Relaxed crystal structures

Rb2TlAgBr6 (Fm-3m), relaxed in r2SCAN:
{"group": "Fm-3m", "cell": {"a": 11.08}, "sites": [["Rb", "8c", 0.25, 0.25, 0.25], ["Tl", "4a", 0, 0, 0], ["Ag", "4b", 0.5, 0.5, 0.5], ["Br", "24e", 0.2513, 0, 0]]}

RbAg3Br4 (I-42m), relaxed in r2SCAN:
{"group": "I-42m", "cell": {"a": 7.5, "c": 8.558}, "sites": [["Rb", "2a", 0, 0, 0], ["Ag", "2b", 0, 0, 0.5], ["Ag", "4d", 0, 0.5, 0.25], ["Br", "8i", 0.2884, 0.2884, 0.1745]]}

RbTl4Br5 (P3m1), relaxed in r2SCAN:
{"group": "P3m1", "cell": {"a": 4.827, "c": 20.097}, "sites": [["Br", "1a", 0, 0, 0], ["Tl", "1b", "1/3", "2/3", 0.0842], ["Br", "1c", "2/3", "1/3", 0.187], ["Tl", "1a", 0, 0, 0.2712], ["Br", "1b", "1/3", "2/3", 0.3737], ["Tl", "1c", "2/3", "1/3", 0.4579], ["Br", "1a", 0, 0, 0.5603], ["Tl", "1b", "1/3", "2/3", 0.6448], ["Br", "1c", "2/3", "1/3", 0.7493], ["Rb", "1a", 0, 0, 0.8404]]}

RbTl3Br4 (P3m1), relaxed in r2SCAN:
{"group": "P3m1", "cell": {"a": 4.822, "c": 31.611}, "sites": [["Br", "1a", 0, 0, 0], ["Rb", "1b", "1/3", "2/3", 0.0592], ["Br", "1c", "2/3", "1/3", 0.1272], ["Tl", "1a", 0, 0, 0.1835], ["Br", "1b", "1/3", "2/3", 0.2466], ["Tl", "1c", "2/3", "1/3", 0.3021], ["Br", "1a", 0, 0, 0.3651], ["Tl", "1b", "1/3", "2/3", 0.4206], ["Br", "1c", "2/3", "1/3", 0.4835], ["Tl", "1a", 0, 0, 0.539], ["Br", "1b", "1/3", "2/3", 0.6019], ["Tl", "1c", "2/3", "1/3", 0.6574], ["Br", "1a", 0, 0, 0.7204], ["Tl", "1b", "1/3", "2/3", 0.7761], ["Br", "1c", "2/3", "1/3", 0.8402], ["Rb", "1a", 0, 0, 0.9003]]}

RbTl4Br5 (C2/m), relaxed in r2SCAN:
{"group": "C2/m", "cell": {"a": 24.713, "b": 4.763, "c": 13.468, "beta": 105.78}, "sites": [["Rb", "4i", 0.2007, 0, 0.1024], ["Tl", "2a", 0, 0, 0], ["Tl", "2c", 0, 0, 0.5], ["Tl", "4i", 0.1985, 0, 0.5985], ["Tl", "4i", 0.3991, 0, 0.6981], ["Tl", "4i", 0.4036, 0, 0.2023], ["Br", "4i", 0.0028, 0, 0.2522], ["Br", "4i", 0.1954, 0, 0.846], ["Br", "4i", 0.2011, 0, 0.3542], ["Br", "4i", 0.4009, 0, 0.4506], ["Br", "4i", 0.4016, 0, 0.9505]]}

Rb2Tl7Br9 (Amm2), relaxed in r2SCAN:
{"group": "Amm2", "cell": {"a": 6.669, "b": 6.699, "c": 34.081}, "sites": [["Rb", "2a", 0, 0, 0], ["Br", "2a", 0, 0, 0.0988], ["Br", "2a", 0, 0, 0.8999], ["Tl", "2a", 0, 0, 0.197], ["Tl", "2a", 0, 0, 0.7985], ["Br", "2a", 0, 0, 0.2934], ["Br", "2a", 0, 0, 0.6985], ["Rb", "2a", 0, 0, 0.3914], ["Tl", "2a", 0, 0, 0.6068], ["Br", "2b", 0.5, 0, -0.0011], ["Tl", "2b", 0.5, 0, 0.0958], ["Tl", "2b", 0.5, 0, 0.9024], ["Br", "2b", 0.5, 0, 0.1962], ["Br", "2b", 0.5, 0, 0.8018], ["Tl", "2b", 0.5, 0, 0.2963], ["Tl", "2b", 0.5, 0, 0.7012], ["Br", "2b", 0.5, 0, 0.3924], ["Br", "2b", 0.5, 0, 0.6065]]}

RbAg3Br4 (Pmn21), relaxed in r2SCAN:
{"group": "Pmn2_1", "cell": {"a": 9.596, "b": 7.333, "c": 7.609}, "sites": [["Rb", "2a", 0, 0.6962, 0.965], ["Ag", "2a", 0.5, 0.7442, -0.0395], ["Ag", "4b", 0.2574, 0.2768, -0.0818], ["Br", "2a", 0, 0.8889, 0.3655], ["Br", "2a", 0.5, 0.8206, 0.3027], ["Br", "4b", 0.2045, 0.392, 0.2508]]}
